Relaxed structures from a DFT study of an adlayer of CN on Mo/Si-terminated tetragonal MoSi2(110)

They can include metastable forms and reference structures, such as a clean host or a free molecule. Learned potentials proposed many of the starting structures, and made any amorphous part.

A slab (C14Mo28N14Si56), relaxed in rev-vdW-DF2 with the first 42 atoms held:
112
Lattice="12.0174 0 0 -6.0044 10.4182 0 0 0 25" pbc="T T F"
Si 10.746 0.245 6
Mo 8.155 0.744 6
Si 5.564 1.243 6
Si 3.021 1.733 6
Mo 0.43 2.232 6
Si 9.857 2.732 6
Si 7.314 3.222 6
Mo 4.723 3.721 6
Si 2.132 4.22 6
Si -0.411 4.71 6
Mo -3.002 5.209 6
Si 6.424 5.708 6
Si 3.881 6.198 6
Mo 1.29 6.697 6
Si -1.301 7.197 6
Si -3.844 7.686 6
Mo 5.583 8.186 6
Si 2.992 8.685 6
Si 0.449 9.175 6
Mo -2.142 9.674 6
Si -4.733 10.173 6
Mo 0 0 8.274
Si 9.426 0.499 8.274
Si 6.884 0.989 8.274
Mo 4.293 1.488 8.274
Si 1.702 1.988 8.274
Si -0.841 2.477 8.274
Mo 8.585 2.977 8.274
Si 5.994 3.476 8.274
Si 3.451 3.966 8.274
Mo 0.86 4.465 8.274
Si -1.731 4.964 8.274
Si 7.744 5.454 8.274
Mo 5.153 5.953 8.274
Si 2.562 6.452 8.274
Si 0.019 6.942 8.274
Mo -2.572 7.441 8.274
Si 6.854 7.941 8.274
Si 4.312 8.431 8.274
Mo 1.721 8.93 8.274
Si -0.871 9.429 8.274
Si -3.413 9.919 8.274
Mo 5.564 8.214 10.446
Si 10.728 0.236 10.53
Mo 0.427 2.223 10.507
Mo 4.746 3.728 10.477
Mo -2.99 5.211 10.505
Si 6.457 5.717 10.524
Mo 1.302 6.662 10.49
Si -1.298 7.209 10.514
Mo -2.171 9.683 10.481
Mo 8.139 0.774 10.554
Si 5.529 1.272 10.599
Si 3.04 1.76 10.585
Si 9.854 2.762 10.553
Si 7.27 3.246 10.637
Si 2.2 4.208 10.602
Si -0.407 4.704 10.565
Si 3.868 6.196 10.56
Si -3.881 7.695 10.592
Si 2.996 8.659 10.561
Si 0.42 9.164 10.554
Si -4.741 10.136 10.577
Si 0.028 7.019 12.588
Si 6.636 0.703 12.703
Si 1.644 1.851 12.715
Mo 5.252 6.134 12.655
Mo -2.465 7.416 12.725
Mo 1.771 8.935 12.732
Mo 11.953 0.017 12.797
Si 9.429 0.546 12.768
Si -0.906 2.488 12.792
Mo 0.879 4.367 12.775
Si 7.732 5.594 12.767
Si 4.315 8.375 12.827
Si -3.439 9.742 12.804
Mo 4.202 1.336 12.875
Mo 8.698 3.075 12.859
Si -1.646 5.02 13.119
Si 2.833 6.013 13.179
Si 5.12 3.842 13.319
C 2.498 3.591 13.59
Si 7.011 7.861 13.586
Si -0.855 9.281 13.566
N 3.6 3.173 13.997
Si 6.626 2.438 14.273
C 1.951 7.62 14.279
C 8.085 4.414 14.433
C 2.275 10.206 14.358
C 0.642 1.125 14.452
C 5.102 9.467 14.458
C 3.524 0.378 14.616
C 9.709 2.524 14.623
C -0.542 4.794 14.629
C 5.139 5.656 14.703
C -2.198 7.11 14.761
N 2.296 6.64 14.886
N 0.495 4.58 15.17
N 4.555 8.895 15.34
C -0.301 9.21 15.325
N 1.044 1.724 15.389
C 7.18 7.905 15.412
N 8.42 0.205 15.457
N 7.911 4.917 15.496
N 10.277 2.34 15.638
N -2.911 10.296 15.598
N 5.014 5.303 15.822
N -1.928 6.853 15.879
C 6.36 2.14 16.038
N 0.154 9.136 16.396
N 7.22 7.931 16.576
N 6.062 2.024 17.159

A slab (C14Mo28N14Si56), relaxed in rev-vdW-DF2 with the first 42 atoms held:
112
Lattice="12.0174 0 0 -6.0044 10.4182 0 0 0 25" pbc="T T F"
Si 10.746 0.245 6
Mo 8.155 0.744 6
Si 5.564 1.243 6
Si 3.021 1.733 6
Mo 0.43 2.232 6
Si 9.857 2.732 6
Si 7.314 3.222 6
Mo 4.723 3.721 6
Si 2.132 4.22 6
Si -0.411 4.71 6
Mo -3.002 5.209 6
Si 6.424 5.708 6
Si 3.881 6.198 6
Mo 1.29 6.697 6
Si -1.301 7.197 6
Si -3.844 7.686 6
Mo 5.583 8.186 6
Si 2.992 8.685 6
Si 0.449 9.175 6
Mo -2.142 9.674 6
Si -4.733 10.173 6
Mo 0 0 8.274
Si 9.426 0.499 8.274
Si 6.884 0.989 8.274
Mo 4.293 1.488 8.274
Si 1.702 1.988 8.274
Si -0.841 2.477 8.274
Mo 8.585 2.977 8.274
Si 5.994 3.476 8.274
Si 3.451 3.966 8.274
Mo 0.86 4.465 8.274
Si -1.731 4.964 8.274
Si 7.744 5.454 8.274
Mo 5.153 5.953 8.274
Si 2.562 6.452 8.274
Si 0.019 6.942 8.274
Mo -2.572 7.441 8.274
Si 6.854 7.941 8.274
Si 4.312 8.431 8.274
Mo 1.721 8.93 8.274
Si -0.871 9.429 8.274
Si -3.413 9.919 8.274
Mo 8.139 0.744 10.528
Si 3.072 1.733 10.478
Mo 0.421 2.27 10.533
Si 9.793 2.73 10.497
Mo 4.734 3.73 10.533
Si -0.427 4.707 10.526
Mo -2.987 5.213 10.523
Si 3.889 6.192 10.523
Mo 1.268 6.66 10.516
Si -3.843 7.701 10.53
Si 2.996 8.694 10.543
Mo -2.16 9.684 10.46
Si -4.71 10.168 10.532
Si 10.732 0.223 10.585
Si 5.586 1.215 10.578
Si 7.314 3.207 10.569
Si 2.147 4.233 10.61
Si 6.444 5.708 10.589
Si -1.278 7.222 10.561
Mo 5.586 8.166 10.576
Si 0.409 9.179 10.589
Si 1.842 1.994 12.563
Si -1.039 2.338 12.604
Si 2.567 6.454 12.664
Mo -2.568 7.461 12.715
Mo 1.754 8.852 12.705
Mo 0.117 0.039 12.765
Mo 4.276 1.521 12.784
Mo 8.599 3.024 12.81
Si 6.027 3.493 12.789
Mo 5.181 5.898 12.842
Si -3.294 9.87 12.794
Si -1.683 5.087 12.857
Si 7.76 5.492 12.882
Si 0.005 7.05 12.899
Si 6.955 7.917 12.854
Si 4.267 8.569 12.864
Si 6.712 0.662 12.977
Si 3.505 3.998 13.029
Mo 0.908 4.446 12.961
Si 9.468 0.403 13.401
Si -0.839 9.294 13.635
C 0.191 1.611 14.073
C 7.744 1.937 14.284
N -0.049 2.808 14.278
C -2.281 4.307 14.447
C 4.366 7.497 14.392
C 6.453 9.188 14.433
C 3.191 0.796 14.458
C 4.989 2.607 14.46
C 6.459 5.502 14.487
C 0.386 5.777 14.533
C 2.223 4.123 14.631
C -2.692 7.256 14.785
C 1.933 8.685 14.785
N 7.119 1.09 14.865
N 4.242 6.474 14.995
C 9.901 0.476 15.202
N 9.2 3.579 15.218
N 2.531 0.586 15.416
N 6.674 8.53 15.393
N 5.31 3.067 15.501
N 7.104 5.352 15.469
N 0.112 6.406 15.497
C -0.802 9.439 15.459
N 2.64 3.896 15.709
N -2.73 7.11 15.948
N 2.117 8.566 15.937
N 10.307 0.612 16.287
N -0.844 9.633 16.606

A slab (C14Mo28N14Si56), relaxed in rev-vdW-DF2 with the first 42 atoms held:
112
Lattice="12.0174 0 0 -6.0044 10.4182 0 0 0 25" pbc="T T F"
Si 10.746 0.245 6
Mo 8.155 0.744 6
Si 5.564 1.243 6
Si 3.021 1.733 6
Mo 0.43 2.232 6
Si 9.857 2.732 6
Si 7.314 3.222 6
Mo 4.723 3.721 6
Si 2.132 4.22 6
Si -0.411 4.71 6
Mo -3.002 5.209 6
Si 6.424 5.708 6
Si 3.881 6.198 6
Mo 1.29 6.697 6
Si -1.301 7.197 6
Si -3.844 7.686 6
Mo 5.583 8.186 6
Si 2.992 8.685 6
Si 0.449 9.175 6
Mo -2.142 9.674 6
Si -4.733 10.173 6
Mo 0 0 8.274
Si 9.426 0.499 8.274
Si 6.884 0.989 8.274
Mo 4.293 1.488 8.274
Si 1.702 1.988 8.274
Si -0.841 2.477 8.274
Mo 8.585 2.977 8.274
Si 5.994 3.476 8.274
Si 3.451 3.966 8.274
Mo 0.86 4.465 8.274
Si -1.731 4.964 8.274
Si 7.744 5.454 8.274
Mo 5.153 5.953 8.274
Si 2.562 6.452 8.274
Si 0.019 6.942 8.274
Mo -2.572 7.441 8.274
Si 6.854 7.941 8.274
Si 4.312 8.431 8.274
Mo 1.721 8.93 8.274
Si -0.871 9.429 8.274
Si -3.413 9.919 8.274
Si 3.049 1.733 10.537
Mo 0.428 2.264 10.527
Mo 4.74 3.72 10.533
Si -0.435 4.715 10.52
Mo -2.992 5.214 10.5
Si 3.89 6.194 10.514
Mo 1.277 6.672 10.473
Si -1.283 7.212 10.543
Si -3.84 7.705 10.514
Si 2.996 8.693 10.52
Mo -2.166 9.688 10.459
Si 10.743 0.252 10.634
Mo 8.137 0.74 10.565
Si 5.561 1.229 10.614
Si 9.837 2.712 10.556
Si 7.334 3.198 10.566
Si 2.161 4.228 10.553
Si 6.449 5.702 10.57
Mo 5.585 8.166 10.575
Si 0.392 9.165 10.565
Si -4.73 10.187 10.561
Si 2.592 6.45 12.637
Si 1.764 2.017 12.678
Mo -2.57 7.453 12.694
Mo 1.727 8.804 12.676
Mo 0.082 0.068 12.798
Mo 4.215 1.485 12.838
Si -0.861 2.536 12.761
Mo 8.63 3.04 12.801
Si 6.07 3.539 12.796
Mo 0.894 4.547 12.787
Si 7.76 5.495 12.835
Mo 5.181 5.91 12.804
Si -0.02 7.003 12.817
Si 6.948 7.877 12.823
Si 4.224 8.595 12.808
Si -3.342 9.864 12.773
Si 6.603 0.555 12.923
Si 3.443 4.023 12.94
Si -1.682 5.062 12.936
Si 9.495 0.469 13.307
Si -0.864 9.199 13.672
C 7.723 1.902 14.167
C 4.396 7.529 14.333
C 0.064 1.512 14.353
C 5.28 2.926 14.356
C 6.545 8.745 14.405
C 3.154 0.596 14.461
C 2.002 4.009 14.53
C -2.325 4.298 14.514
C 6.438 5.484 14.477
C 0.306 5.698 14.466
N 7.062 1.044 14.699
C 1.855 8.474 14.724
C -2.817 7.342 14.764
N 4.273 6.53 14.974
C 9.651 0.358 15.151
N -0.089 2.287 15.241
N 4.762 2.325 15.238
N 9.136 3.532 15.233
N 6.263 9.576 15.201
N 2.598 0.242 15.445
N -0.028 6.294 15.434
N 2.628 3.876 15.523
N 7.002 5.301 15.501
C -0.758 9.364 15.492
N -3.017 7.308 15.921
N 1.974 8.212 15.864
N 9.752 0.302 16.311
N -0.727 9.573 16.636

A slab (C14Mo28N14Si56), relaxed in rev-vdW-DF2 with the first 42 atoms held:
112
Lattice="12.0174 0 0 -6.0044 10.4182 0 0 0 25" pbc="T T F"
Si 10.746 0.245 6
Mo 8.155 0.744 6
Si 5.564 1.243 6
Si 3.021 1.733 6
Mo 0.43 2.232 6
Si 9.857 2.732 6
Si 7.314 3.222 6
Mo 4.723 3.721 6
Si 2.132 4.22 6
Si -0.411 4.71 6
Mo -3.002 5.209 6
Si 6.424 5.708 6
Si 3.881 6.198 6
Mo 1.29 6.697 6
Si -1.301 7.197 6
Si -3.844 7.686 6
Mo 5.583 8.186 6
Si 2.992 8.685 6
Si 0.449 9.175 6
Mo -2.142 9.674 6
Si -4.733 10.173 6
Mo 0 0 8.274
Si 9.426 0.499 8.274
Si 6.884 0.989 8.274
Mo 4.293 1.488 8.274
Si 1.702 1.988 8.274
Si -0.841 2.477 8.274
Mo 8.585 2.977 8.274
Si 5.994 3.476 8.274
Si 3.451 3.966 8.274
Mo 0.86 4.465 8.274
Si -1.731 4.964 8.274
Si 7.744 5.454 8.274
Mo 5.153 5.953 8.274
Si 2.562 6.452 8.274
Si 0.019 6.942 8.274
Mo -2.572 7.441 8.274
Si 6.854 7.941 8.274
Si 4.312 8.431 8.274
Mo 1.721 8.93 8.274
Si -0.871 9.429 8.274
Si -3.413 9.919 8.274
Mo 8.147 0.754 10.545
Si 3.069 1.733 10.502
Mo 0.439 2.208 10.526
Si 9.806 2.75 10.472
Mo 4.738 3.701 10.477
Si -0.436 4.736 10.518
Mo -2.983 5.226 10.463
Si 3.901 6.17 10.54
Mo 1.279 6.695 10.487
Si 3.016 8.667 10.524
Mo -2.158 9.682 10.492
Si 10.744 0.238 10.612
Si 5.576 1.233 10.613
Si 7.293 3.238 10.566
Si 2.155 4.24 10.583
Si 6.456 5.685 10.606
Si -1.283 7.215 10.561
Si -3.846 7.681 10.583
Mo 5.597 8.206 10.599
Si 0.411 9.181 10.583
Si -4.726 10.168 10.58
Si 1.899 2.175 12.633
Si -0.981 2.562 12.552
Si 2.574 6.401 12.645
Mo 0.756 4.488 12.743
Mo 5.083 5.894 12.716
Mo 1.797 8.857 12.682
Mo 4.272 1.522 12.835
Mo 8.614 3.057 12.771
Si 5.955 3.567 12.787
Si -1.809 5.049 12.791
Mo -2.516 7.452 12.763
Si -3.337 9.855 12.805
Si 9.383 0.507 12.877
Si 0.034 7.034 12.856
Si 4.286 8.469 12.913
Mo -0.038 0.193 12.981
Si 6.685 0.634 13.014
Si 7.008 7.568 12.967
Si 3.408 4.092 13.528
Si 7.616 5.323 13.579
Si -0.815 9.228 13.647
C 0.664 2.963 14.093
N 0.874 1.766 14.293
C 7.856 1.925 14.261
C 0.564 5.793 14.417
C 6.58 9.245 14.372
C 3.35 0.589 14.495
C 5.07 2.53 14.508
C 9.678 3.734 14.479
C 4.517 7.396 14.451
C 10.616 0.444 14.593
C 2.143 8.687 14.732
N 7.263 1.048 14.826
C -2.464 7.302 14.832
N 6.869 8.173 14.81
N 4.647 6.328 14.972
C 2.886 4.083 15.3
N 2.775 0.144 15.428
N -1.702 4.005 15.438
C 7.395 5.317 15.395
N 0.391 6.368 15.438
N 5.449 2.985 15.533
C -0.58 9.376 15.46
N 10.06 0.646 15.613
N 2.464 8.549 15.855
N -2.45 7.2 16.003
N 2.457 4.034 16.384
N 7.186 5.225 16.538
N -0.424 9.574 16.597

A slab (C15Mo28N15Si56), relaxed in rev-vdW-DF2 with the first 42 atoms held:
114
Lattice="12.0174 0 0 -6.0044 10.4182 0 0 0 25" pbc="T T F"
Si 10.746 0.245 6
Mo 8.155 0.744 6
Si 5.564 1.243 6
Si 3.021 1.733 6
Mo 0.43 2.232 6
Si 9.857 2.732 6
Si 7.314 3.222 6
Mo 4.723 3.721 6
Si 2.132 4.22 6
Si -0.411 4.71 6
Mo -3.002 5.209 6
Si 6.424 5.708 6
Si 3.881 6.198 6
Mo 1.29 6.697 6
Si -1.301 7.197 6
Si -3.844 7.686 6
Mo 5.583 8.186 6
Si 2.992 8.685 6
Si 0.449 9.175 6
Mo -2.142 9.674 6
Si -4.733 10.173 6
Mo 0 0 8.274
Si 9.426 0.499 8.274
Si 6.884 0.989 8.274
Mo 4.293 1.488 8.274
Si 1.702 1.988 8.274
Si -0.841 2.477 8.274
Mo 8.585 2.977 8.274
Si 5.994 3.476 8.274
Si 3.451 3.966 8.274
Mo 0.86 4.465 8.274
Si -1.731 4.964 8.274
Si 7.744 5.454 8.274
Mo 5.153 5.953 8.274
Si 2.562 6.452 8.274
Si 0.019 6.942 8.274
Mo -2.572 7.441 8.274
Si 6.854 7.941 8.274
Si 4.312 8.431 8.274
Mo 1.721 8.93 8.274
Si -0.871 9.429 8.274
Si -3.413 9.919 8.274
Mo 8.136 0.737 10.47
Si 5.58 1.205 10.528
Si 3.01 1.705 10.549
Mo 0.429 2.263 10.515
Si 7.299 3.212 10.509
Si -0.397 4.734 10.549
Mo 9.008 5.202 10.509
Si 3.89 6.199 10.532
Mo 1.303 6.703 10.469
Mo -2.14 9.64 10.514
Si -4.725 10.191 10.517
Si 10.728 0.27 10.597
Si 9.878 2.707 10.55
Mo 4.722 3.746 10.577
Si 2.102 4.244 10.565
Si 6.42 5.723 10.627
Si -1.267 7.175 10.583
Si -3.863 7.665 10.554
Mo 5.57 8.179 10.551
Si 3.001 8.73 10.559
Si 0.45 9.158 10.56
Si 2.541 6.639 12.604
Mo 0.119 0.039 12.72
Mo 4.375 1.4 12.703
Mo 8.576 2.951 12.687
Si 3.255 3.58 12.654
Si -1.725 4.899 12.702
Si -3.423 9.934 12.701
Si 6.971 1.002 12.786
Si 6.082 3.412 12.811
Mo -2.67 7.37 12.759
Mo 1.722 8.955 12.824
Si -0.875 9.246 12.784
Si -0.879 2.368 12.937
Mo 0.908 4.639 12.88
Si 7.71 5.38 12.922
Mo 5.172 6.029 12.92
Si 6.892 7.994 12.913
Si 4.34 8.689 12.854
Si 9.552 0.551 13.539
Si 1.761 1.858 13.472
Si -0.053 7.049 13.667
C 2.576 4.97 13.973
N 3.794 4.804 14.169
C 4.083 0.045 14.336
C -2.334 5.951 14.337
C 5.132 2.474 14.373
C 4.937 7.557 14.438
C -0.333 3.305 14.463
C 2.154 7.805 14.53
C -3.635 7.979 14.531
C 1.089 10.168 14.453
C 6.437 5.528 14.556
C 0.343 0.043 14.786
C 8.572 2.995 14.754
N 0.099 4.208 15.109
C 2.167 2.224 15.232
C 9.63 0.318 15.357
N 5.555 2.896 15.395
N -2.193 5.448 15.405
C -0.351 7.455 15.441
N 6.744 0.271 15.456
N 2.379 7.108 15.456
N 4.962 7.994 15.54
N -2.091 10.122 15.46
N 6.978 5.365 15.592
N -4.202 8.111 15.557
N 0.533 0.13 15.942
N 8.616 2.989 15.929
N 2.579 2.605 16.254
N 9.623 0.031 16.486
N -0.553 7.851 16.519

A slab (C15Mo28N15Si56), relaxed in rev-vdW-DF2 with the first 42 atoms held:
114
Lattice="12.0174 0 0 -6.0044 10.4182 0 0 0 25" pbc="T T F"
Si 10.746 0.245 6
Mo 8.155 0.744 6
Si 5.564 1.243 6
Si 3.021 1.733 6
Mo 0.43 2.232 6
Si 9.857 2.732 6
Si 7.314 3.222 6
Mo 4.723 3.721 6
Si 2.132 4.22 6
Si -0.411 4.71 6
Mo -3.002 5.209 6
Si 6.424 5.708 6
Si 3.881 6.198 6
Mo 1.29 6.697 6
Si -1.301 7.197 6
Si -3.844 7.686 6
Mo 5.583 8.186 6
Si 2.992 8.685 6
Si 0.449 9.175 6
Mo -2.142 9.674 6
Si -4.733 10.173 6
Mo 0 0 8.274
Si 9.426 0.499 8.274
Si 6.884 0.989 8.274
Mo 4.293 1.488 8.274
Si 1.702 1.988 8.274
Si -0.841 2.477 8.274
Mo 8.585 2.977 8.274
Si 5.994 3.476 8.274
Si 3.451 3.966 8.274
Mo 0.86 4.465 8.274
Si -1.731 4.964 8.274
Si 7.744 5.454 8.274
Mo 5.153 5.953 8.274
Si 2.562 6.452 8.274
Si 0.019 6.942 8.274
Mo -2.572 7.441 8.274
Si 6.854 7.941 8.274
Si 4.312 8.431 8.274
Mo 1.721 8.93 8.274
Si -0.871 9.429 8.274
Si -3.413 9.919 8.274
Mo 8.124 0.732 10.457
Mo 0.457 2.244 10.474
Si 7.332 3.198 10.468
Mo 4.713 3.716 10.54
Si 2.123 4.246 10.492
Si -0.421 4.683 10.538
Mo 9.011 5.194 10.506
Si 6.433 5.744 10.542
Mo 1.282 6.688 10.467
Si -1.286 7.171 10.518
Si 0.444 9.171 10.516
Si 10.7 0.283 10.598
Si 3.032 1.733 10.596
Si 9.902 2.673 10.586
Si 3.886 6.245 10.638
Si -3.86 7.691 10.578
Mo 5.579 8.211 10.555
Si 3.005 8.681 10.578
Mo -2.146 9.696 10.572
Si -4.747 10.188 10.556
Si 5.568 1.223 10.677
Si 6.122 3.421 12.61
Mo 0.003 0.113 12.744
Mo 8.51 2.963 12.663
Si 3.348 4.119 12.67
Si -1.728 4.806 12.745
Mo -2.478 7.383 12.683
Mo 1.683 8.858 12.725
Si 1.631 2.009 12.783
Mo 0.869 4.457 12.758
Si 7.755 5.463 12.788
Mo 5.237 5.925 12.827
Si 0.075 6.913 12.751
Si -0.796 9.392 12.774
Si -3.567 9.778 12.819
Si 4.208 8.723 12.925
Si 7.042 0.908 12.997
Mo 4.336 1.569 13.017
Si 6.978 7.939 13.331
Si 2.598 6.473 13.415
Si -0.98 2.504 13.467
Si 9.421 0.574 13.57
C 4.845 4.44 14.159
N 4.265 3.359 14.295
C -2.733 5.921 14.258
C 4.887 7.282 14.327
C 3.01 0.151 14.389
C 0.252 5.619 14.421
C -1.69 8.379 14.383
N 6.004 1.067 14.472
C 1.442 3.314 14.457
C 7.79 3.332 14.606
C 0.192 0.203 14.805
C 1.497 8.731 14.772
N 4.505 8.295 14.854
C 7.321 7.907 15.149
N 3.42 0.936 15.176
C 2.796 6.072 15.223
C -1.166 2.921 15.251
C 9.262 0.56 15.396
N -2.812 5.627 15.411
N 1.76 2.895 15.517
N -0.064 6.107 15.452
N -1.321 8.695 15.462
N 7.173 3.628 15.565
C 6.017 0.994 15.689
N 1.407 8.631 15.942
N 0.315 0.291 15.972
N -1.316 3.38 16.312
N 3.054 5.654 16.282
N -4.435 7.848 16.284
N 8.988 0.647 16.525

A slab (C15Mo28N15Si56), relaxed in rev-vdW-DF2 with the first 42 atoms held:
114
Lattice="12.0174 0 0 -6.0044 10.4182 0 0 0 25" pbc="T T F"
Si 10.746 0.245 6
Mo 8.155 0.744 6
Si 5.564 1.243 6
Si 3.021 1.733 6
Mo 0.43 2.232 6
Si 9.857 2.732 6
Si 7.314 3.222 6
Mo 4.723 3.721 6
Si 2.132 4.22 6
Si -0.411 4.71 6
Mo -3.002 5.209 6
Si 6.424 5.708 6
Si 3.881 6.198 6
Mo 1.29 6.697 6
Si -1.301 7.197 6
Si -3.844 7.686 6
Mo 5.583 8.186 6
Si 2.992 8.685 6
Si 0.449 9.175 6
Mo -2.142 9.674 6
Si -4.733 10.173 6
Mo 0 0 8.274
Si 9.426 0.499 8.274
Si 6.884 0.989 8.274
Mo 4.293 1.488 8.274
Si 1.702 1.988 8.274
Si -0.841 2.477 8.274
Mo 8.585 2.977 8.274
Si 5.994 3.476 8.274
Si 3.451 3.966 8.274
Mo 0.86 4.465 8.274
Si -1.731 4.964 8.274
Si 7.744 5.454 8.274
Mo 5.153 5.953 8.274
Si 2.562 6.452 8.274
Si 0.019 6.942 8.274
Mo -2.572 7.441 8.274
Si 6.854 7.941 8.274
Si 4.312 8.431 8.274
Mo 1.721 8.93 8.274
Si -0.871 9.429 8.274
Si -3.413 9.919 8.274
Mo 8.133 0.735 10.471
Mo 0.431 2.263 10.508
Si 9.887 2.704 10.543
Si 7.306 3.204 10.494
Si -0.398 4.732 10.546
Mo 9.004 5.202 10.505
Si 3.888 6.202 10.531
Mo 1.303 6.703 10.467
Mo 5.57 8.187 10.543
Mo -2.139 9.645 10.524
Si -4.725 10.195 10.517
Si 10.729 0.272 10.597
Si 5.566 1.207 10.556
Si 3.014 1.694 10.582
Mo 4.723 3.743 10.587
Si 2.103 4.246 10.558
Si 6.419 5.733 10.615
Si -1.269 7.17 10.581
Si -3.865 7.669 10.552
Si 3.002 8.731 10.558
Si 0.45 9.16 10.556
Si 3.228 3.559 12.638
Si 2.541 6.645 12.601
Mo 0.122 0.042 12.722
Mo 8.579 2.947 12.664
Si -1.73 4.889 12.693
Si -3.429 9.928 12.705
Si 6.965 1.001 12.772
Mo 4.359 1.372 12.767
Si 6.104 3.475 12.769
Mo -2.678 7.35 12.757
Mo 1.721 8.953 12.819
Si -0.867 9.22 12.771
Si -0.877 2.368 12.936
Mo 0.901 4.646 12.874
Si 7.701 5.386 12.896
Mo 5.165 6.066 12.905
Si 6.888 7.996 12.921
Si 4.342 8.689 12.851
Si 9.551 0.553 13.52
Si 1.754 1.854 13.509
Si -0.055 7.042 13.665
C 2.578 4.97 13.949
N 3.797 4.791 14.139
C -2.366 5.923 14.336
C -2.004 10.352 14.321
C 5.431 2.844 14.36
C 4.919 7.546 14.445
C 1.061 10.176 14.444
C -0.353 3.325 14.458
C 2.14 7.808 14.533
C -3.684 7.912 14.523
C 6.407 5.511 14.553
C 8.485 2.974 14.733
C 0.352 0.024 14.787
N 0.069 4.245 15.089
N 4.971 2.174 15.216
C 9.63 0.349 15.341
C 2.099 2.253 15.273
N -2.255 5.413 15.403
C -0.373 7.427 15.439
N -2.204 9.99 15.435
N 6.718 0.197 15.487
N 2.356 7.105 15.458
N -4.278 8.022 15.537
N 4.919 8.015 15.533
N 6.838 5.282 15.626
N 0.553 0.086 15.943
N 8.415 2.95 15.906
N 2.425 2.664 16.315
N 9.634 0.11 16.481
N -0.584 7.804 16.522

A slab (C16Mo28N16Si56), relaxed in rev-vdW-DF2 with the first 42 atoms held:
116
Lattice="12.0174 0 0 -6.0044 10.4182 0 0 0 25" pbc="T T F"
Si 10.746 0.245 6
Mo 8.155 0.744 6
Si 5.564 1.243 6
Si 3.021 1.733 6
Mo 0.43 2.232 6
Si 9.857 2.732 6
Si 7.314 3.222 6
Mo 4.723 3.721 6
Si 2.132 4.22 6
Si -0.411 4.71 6
Mo -3.002 5.209 6
Si 6.424 5.708 6
Si 3.881 6.198 6
Mo 1.29 6.697 6
Si -1.301 7.197 6
Si -3.844 7.686 6
Mo 5.583 8.186 6
Si 2.992 8.685 6
Si 0.449 9.175 6
Mo -2.142 9.674 6
Si -4.733 10.173 6
Mo 0 0 8.274
Si 9.426 0.499 8.274
Si 6.884 0.989 8.274
Mo 4.293 1.488 8.274
Si 1.702 1.988 8.274
Si -0.841 2.477 8.274
Mo 8.585 2.977 8.274
Si 5.994 3.476 8.274
Si 3.451 3.966 8.274
Mo 0.86 4.465 8.274
Si -1.731 4.964 8.274
Si 7.744 5.454 8.274
Mo 5.153 5.953 8.274
Si 2.562 6.452 8.274
Si 0.019 6.942 8.274
Mo -2.572 7.441 8.274
Si 6.854 7.941 8.274
Si 4.312 8.431 8.274
Mo 1.721 8.93 8.274
Si -0.871 9.429 8.274
Si -3.413 9.919 8.274
Mo 0.447 2.253 10.436
Mo 8.13 0.729 10.461
Si 7.314 3.192 10.503
Si 2.117 4.23 10.549
Si -0.413 4.713 10.548
Mo 9.009 5.197 10.519
Mo 1.31 6.706 10.465
Si 0.442 9.153 10.544
Mo -2.147 9.644 10.525
Si -4.732 10.215 10.515
Si 10.729 0.303 10.614
Si 5.556 1.218 10.556
Si 3.004 1.726 10.608
Si 9.909 2.688 10.579
Mo 4.724 3.751 10.598
Si 6.416 5.728 10.633
Si 3.88 6.215 10.562
Si -1.268 7.163 10.564
Si -3.864 7.671 10.551
Mo 5.577 8.188 10.553
Si 3.002 8.712 10.552
Mo 0.104 0.076 12.742
Si 6.95 0.948 12.748
Mo 8.558 2.901 12.69
Si -1.675 4.775 12.75
Si 2.499 6.492 12.729
Si -3.451 10.021 12.703
Mo 4.355 1.398 12.763
Si 6.102 3.482 12.765
Si 3.228 3.729 12.752
Mo 0.835 4.596 12.751
Mo -2.672 7.337 12.751
Si 4.31 8.69 12.804
Mo 1.703 8.929 12.767
Si -0.892 9.22 12.76
Si 7.735 5.361 12.883
Si 6.908 8.039 12.91
Mo 5.203 6.071 12.959
Si 9.563 0.576 13.516
Si 1.637 2.06 13.491
Si -0.835 2.519 13.508
Si -0.04 6.969 13.545
C 3.813 4.613 14.273
C -2.337 5.93 14.301
C -1.999 10.293 14.254
C 5.447 2.821 14.351
C 2.173 7.749 14.45
C 4.99 7.68 14.401
C 1.044 10.103 14.417
C 6.538 5.576 14.542
C -3.638 7.903 14.53
C 8.26 2.851 14.732
C 0.912 4.817 14.797
C -5.644 10.371 14.776
N 4.967 2.106 15.161
N -2.141 5.237 15.248
N 4.102 5.254 15.226
C 9.557 0.193 15.315
C 2.103 2.178 15.263
C -0.904 2.62 15.341
C -0.388 7.44 15.297
N 6.666 0.12 15.45
N -2.208 10.034 15.399
N 2.41 7.299 15.52
N 5.022 8.023 15.538
N 7.044 5.348 15.584
N -4.142 8.028 15.589
N 8.013 2.762 15.881
N -5.451 10.341 15.938
N 0.967 4.987 15.961
N 2.496 2.394 16.34
N -0.676 7.912 16.324
N 3.524 10.204 16.407
N -0.884 2.65 16.506
